Relaxed structures: Aea2 Si2CN4(100) on Fm-3m GeTe(110)

3 cells of Si2CN4(100) on 4 of GeTe(110), with [01-1] along [1-1-2]; the film is strained by +0.4% and −1.5% in the plane and +0.7% along its normal. The learned potential PET-MAD placed the film on the substrate, for up to three pairs of terminations. DFT then relaxed up to 6 Å on each side of the interface, with the rest of the substrate held and the rest of the film rigid, and the same atoms of each slab alone.

The interface (21 C, 44 Ge, 84 N, 42 Si and 44 Te atoms), relaxed in r2SCAN+rVV10:
235
Lattice="4.2036 5.9447 0 -12.6107 5.9447 0 0 0 53.76" pbc="T T F"
Te -4.201 2.885 6.516
Te 0.002 2.885 6.516
Te -8.405 8.83 6.516
Te -4.201 8.83 6.516
Ge 0.003 0.172 6.809
Ge -8.404 6.117 6.809
Ge -4.2 6.117 6.809
Ge 0.003 6.117 6.809
Ge -6.302 3.04 8.403
Ge -2.098 3.04 8.403
Ge 2.106 3.04 8.403
Ge -6.302 8.985 8.403
Te -10.506 5.878 8.646
Te -6.303 5.878 8.646
Te -2.099 5.878 8.646
Te 2.104 5.878 8.646
Te -4.204 2.919 10.846
Te 0 2.919 10.846
Te -8.407 8.864 10.846
Te -4.204 8.864 10.846
Ge 0.002 0.193 10.929
Ge -8.405 6.138 10.929
Ge -4.202 6.138 10.929
Ge 0.002 6.138 10.929
Ge -6.305 2.972 12.882
Ge -2.102 2.972 12.882
Ge 2.102 2.972 12.882
Te -10.509 5.945 12.882
Te -6.305 5.945 12.882
Te -2.102 5.945 12.882
Te 2.102 5.945 12.882
Ge -6.305 8.917 12.882
Ge 0 0 14.984
Te -4.204 2.972 14.984
Te 0 2.972 14.984
Ge -8.407 5.945 14.984
Ge -4.204 5.945 14.984
Ge 0 5.945 14.984
Te -8.407 8.917 14.984
Te -4.204 8.917 14.984
Ge -6.305 2.972 17.086
Ge -2.102 2.972 17.086
Ge 2.102 2.972 17.086
Te -10.509 5.945 17.086
Te -6.305 5.945 17.086
Te -2.102 5.945 17.086
Te 2.102 5.945 17.086
Ge -6.305 8.917 17.086
Ge 0 0 19.187
Te -4.204 2.972 19.187
Te 0 2.972 19.187
Ge -8.407 5.945 19.187
Ge -4.204 5.945 19.187
Ge 0 5.945 19.187
Te -8.407 8.917 19.187
Te -4.204 8.917 19.187
Ge -6.305 2.972 21.289
Ge -2.102 2.972 21.289
Ge 2.102 2.972 21.289
Te -10.509 5.945 21.289
Te -6.305 5.945 21.289
Te -2.102 5.945 21.289
Te 2.102 5.945 21.289
Ge -6.305 8.917 21.289
Ge -4.204 5.759 23.227
Te -4.199 2.957 23.263
Te -0.044 2.977 23.338
Te -8.402 8.914 23.298
Ge 0.019 5.835 23.413
Te -4.178 8.922 23.369
Ge -8.284 11.706 23.415
Ge -8.638 5.831 23.47
Te -2.091 5.907 25.415
Te -10.586 5.881 25.476
Te 2.022 5.921 25.533
Ge -10.642 8.726 25.467
Ge -1.983 2.854 25.582
Ge -2.372 8.792 25.595
Te -6.232 5.888 25.709
Ge -6.096 8.843 25.69
Ge -0.067 5.755 27.31
Te -8.401 8.769 27.347
Te 0.041 3.014 27.428
Te -4.261 2.936 27.503
Ge -4.287 5.699 27.542
Te -4.175 8.765 27.601
Ge -8.022 6.053 27.897
Ge 3.155 6.149 28.352
N -3.795 2.661 29.514
N -6.938 6.508 29.472
N 3.002 4.774 29.689
Si -8.342 9.58 29.742
Si -5.379 5.852 29.768
Si -2.55 1.498 29.854
N -6.814 10.262 29.916
C -10.137 5.024 30.341
N -2.035 7.736 30.436
C -3.175 7.35 30.501
N -4.318 6.951 30.556
Si -4.979 2.899 30.749
C -0.296 2.914 30.734
N 0.786 3.443 30.725
N -1.347 2.329 30.756
N -9.233 5.696 30.756
Si -7.929 6.79 30.844
N -5.543 4.515 30.878
Si 1.832 4.748 30.935
N 1.063 6.269 31.015
N -8.585 8.383 30.959
N -4.288 2.494 32.284
N -7.027 6.478 32.282
N 2.642 4.408 32.41
Si -6.311 4.91 32.4
Si 0.545 6.859 32.546
Si -9.222 8.818 32.527
N -7.474 3.728 32.674
C -4.256 9.043 32.949
N -12.247 6.233 32.994
C -11.294 6.966 33.027
N -2.439 4.311 33.055
C -1.552 5.114 33.145
N -10.294 7.63 33.059
N -5.2 8.356 33.214
N -0.626 5.872 33.25
Si -3.918 3.653 33.506
Si 3.078 5.635 33.52
Si -6.687 7.642 33.522
N -5.152 4.84 33.669
N 1.862 6.837 33.668
N -7.936 8.811 33.668
N -3.719 2.872 35.041
N 3.287 4.853 35.041
N -6.521 6.835 35.041
Si -2.458 1.713 35.185
Si -5.26 5.676 35.185
Si -8.062 9.639 35.185
N -0.901 2.272 35.533
N -3.704 6.235 35.533
N -6.506 10.198 35.533
C -0.076 3.13 35.711
C -9.884 5.112 35.711
C -2.878 7.093 35.711
N 0.794 3.931 35.886
N -9.014 5.913 35.886
N -2.008 7.895 35.886
Si -4.934 2.973 36.267
Si 2.072 4.955 36.267
Si -7.736 6.936 36.267
N -5.612 4.54 36.425
N 1.394 6.521 36.425
N -8.414 8.503 36.425
N -4.214 2.557 37.769
N 2.792 4.538 37.769
N -7.017 6.52 37.769
Si -6.335 4.955 37.925
Si 0.671 6.936 37.925
Si -9.137 8.918 37.925
N -7.613 3.93 38.303
N -0.607 5.912 38.303
N -10.416 7.893 38.303
C -1.479 5.111 38.48
C -11.287 7.092 38.48
C -4.281 9.074 38.48
N -2.307 4.253 38.66
N -12.115 6.235 38.66
N -5.109 8.216 38.66
Si -3.863 3.693 39.008
Si 3.143 5.675 39.008
Si -6.665 7.656 39.008
N -5.122 4.854 39.152
N 1.883 6.835 39.152
N -7.925 8.817 39.152
N -3.719 2.872 40.524
N 3.287 4.853 40.524
N -6.521 6.835 40.524
Si -2.458 1.713 40.668
Si -5.26 5.676 40.668
Si -8.062 9.639 40.668
N -0.901 2.272 41.016
N -3.704 6.235 41.016
N -6.506 10.198 41.016
C -0.076 3.13 41.194
C -9.884 5.112 41.194
C -2.878 7.093 41.194
N 0.794 3.931 41.369
N -9.014 5.913 41.369
N -2.008 7.895 41.369
Si -4.934 2.973 41.75
Si 2.072 4.955 41.75
Si -7.736 6.936 41.75
N -5.612 4.54 41.908
N 1.394 6.521 41.908
N -8.414 8.503 41.908
N -4.202 2.553 43.247
N 2.804 4.535 43.247
N -7.004 6.516 43.247
Si -6.376 4.92 43.399
Si 0.63 6.901 43.399
Si -9.178 8.883 43.399
N -7.628 3.801 43.704
N -0.622 5.783 43.704
N -10.43 7.764 43.704
C -1.537 5.1 44.078
C -11.346 7.082 44.078
C -4.34 9.063 44.078
N -2.418 4.372 44.47
N -12.226 6.354 44.47
N -5.22 8.336 44.47
Si -3.949 3.654 44.56
Si 3.058 5.636 44.56
Si -6.751 7.617 44.56
N -5.206 4.827 44.659
N 1.8 6.808 44.659
N -8.009 8.79 44.659
N -4.056 2.643 45.986
N 2.95 4.625 45.986
N -6.859 6.606 45.986
Si -2.861 1.42 46.273
Si -5.664 5.383 46.273
Si -8.466 9.346 46.273
Si -5.559 2.73 46.774
Si 1.447 4.712 46.774
Si -8.361 6.694 46.774
N -1.49 2.227 46.92
C -0.433 2.765 46.893
N 0.7 3.229 46.879
N -9.109 5.21 46.879
N -4.292 6.19 46.92
C -3.236 6.728 46.893
N -2.103 7.192 46.879
N -7.095 10.153 46.92
C -6.038 10.692 46.893
N -6.199 4.131 47.227
N 0.807 6.112 47.227
N -9.001 8.094 47.227

The strained slab of Aea2 Si2CN4(100) alone (21 C, 84 N and 42 Si atoms), relaxed in r2SCAN+rVV10:
147
Lattice="4.2036 5.9447 0 -12.6107 5.9447 0 0 0 30.72" pbc="T T F"
N -3.23 3.231 6.598
N -6.033 7.194 6.598
N -8.835 11.158 6.599
N -0.476 2.392 6.853
C 0.354 3.289 6.885
N 1.216 4.112 6.89
C -9.454 5.27 6.885
N -8.592 6.093 6.89
N -3.278 6.355 6.851
C -2.448 7.252 6.885
N -1.586 8.074 6.89
N -6.081 10.318 6.851
Si -2.107 2.167 7.02
Si -4.91 6.13 7.02
Si -7.712 10.093 7.02
Si -4.583 3.151 7.559
Si 2.423 5.133 7.559
Si -7.386 7.114 7.559
N -5.321 4.699 7.841
N 1.684 6.681 7.841
N -8.124 8.662 7.841
N -4.218 2.534 9.171
N 2.788 4.516 9.171
N -7.021 6.497 9.171
N -7.513 3.717 9.32
Si -6.324 4.925 9.259
N -0.507 5.699 9.32
Si 0.682 6.907 9.259
N -10.315 7.681 9.32
Si -9.126 8.888 9.259
C -1.472 5.09 9.719
C -11.28 7.072 9.719
C -4.274 9.053 9.719
N -2.408 4.43 10.093
N -12.216 6.412 10.093
N -5.21 8.393 10.093
Si -3.902 3.676 10.419
Si 3.104 5.657 10.419
Si -6.704 7.639 10.419
N -5.206 4.797 10.573
N 1.8 6.779 10.573
N -8.008 8.76 10.573
N -3.771 2.844 11.928
N 3.235 4.825 11.928
N -6.574 6.807 11.928
Si -2.51 1.685 12.072
Si -5.312 5.648 12.072
Si -8.115 9.611 12.072
N -0.954 2.244 12.42
N -3.756 6.207 12.42
N -6.558 10.17 12.42
C -0.128 3.102 12.598
C -9.936 5.084 12.598
C -2.93 7.065 12.598
N 0.742 3.904 12.773
N -9.066 5.885 12.773
N -2.06 7.867 12.773
Si -4.986 2.945 13.153
Si 2.02 4.927 13.153
Si -7.788 6.908 13.153
N -5.664 4.512 13.312
N 1.342 6.493 13.312
N -8.466 8.475 13.312
N -4.267 2.529 14.656
N 2.739 4.51 14.656
N -7.069 6.492 14.656
Si -6.387 4.927 14.812
Si 0.619 6.908 14.812
Si -9.19 8.89 14.812
N -7.666 3.902 15.19
N -0.66 5.884 15.19
N -10.468 7.865 15.19
C -1.531 5.083 15.367
C -11.339 7.064 15.367
C -4.333 9.046 15.367
N -2.359 4.225 15.547
N -12.168 6.207 15.547
N -5.162 8.188 15.547
Si -3.915 3.665 15.895
Si 3.091 5.647 15.895
Si -6.717 7.628 15.895
N -5.175 4.826 16.039
N 1.831 6.808 16.039
N -7.977 8.789 16.039
N -3.771 2.844 17.411
N 3.235 4.825 17.411
N -6.574 6.807 17.411
Si -2.51 1.685 17.555
Si -5.312 5.648 17.555
Si -8.115 9.611 17.555
N -0.954 2.244 17.903
N -3.756 6.207 17.903
N -6.558 10.17 17.903
C -0.128 3.102 18.081
C -9.936 5.084 18.081
C -2.93 7.065 18.081
N 0.742 3.904 18.256
N -9.066 5.885 18.256
N -2.06 7.867 18.256
Si -4.986 2.945 18.637
Si 2.02 4.927 18.637
Si -7.788 6.908 18.637
N -5.664 4.512 18.795
N 1.342 6.493 18.795
N -8.466 8.475 18.795
N -4.254 2.525 20.134
N 2.752 4.507 20.134
N -7.057 6.488 20.134
Si -6.428 4.892 20.286
Si 0.578 6.874 20.286
Si -9.23 8.855 20.286
N -7.68 3.773 20.591
N -0.674 5.755 20.591
N -10.483 7.737 20.591
C -1.59 5.072 20.965
C -11.398 7.054 20.965
C -4.392 9.036 20.965
Si -4.001 3.627 21.447
N -2.47 4.345 21.357
Si 3.005 5.608 21.447
N -12.278 6.326 21.357
Si -6.803 7.59 21.447
N -5.272 8.308 21.357
N -5.259 4.799 21.546
N 1.747 6.781 21.546
N -8.061 8.762 21.546
N -4.109 2.615 22.873
N 2.897 4.597 22.873
N -6.911 6.578 22.873
Si -2.914 1.392 23.16
Si -5.716 5.355 23.16
Si -8.518 9.318 23.16
Si -5.611 2.703 23.661
Si 1.395 4.684 23.661
Si -8.413 6.666 23.661
N -1.542 2.199 23.807
C -0.486 2.737 23.78
N 0.647 3.201 23.766
N -9.161 5.183 23.766
N -4.345 6.162 23.807
C -3.288 6.701 23.78
N -2.155 7.164 23.766
N -7.147 10.126 23.807
C -6.09 10.664 23.78
N -6.251 4.103 24.114
N 0.755 6.085 24.114
N -9.053 8.066 24.114
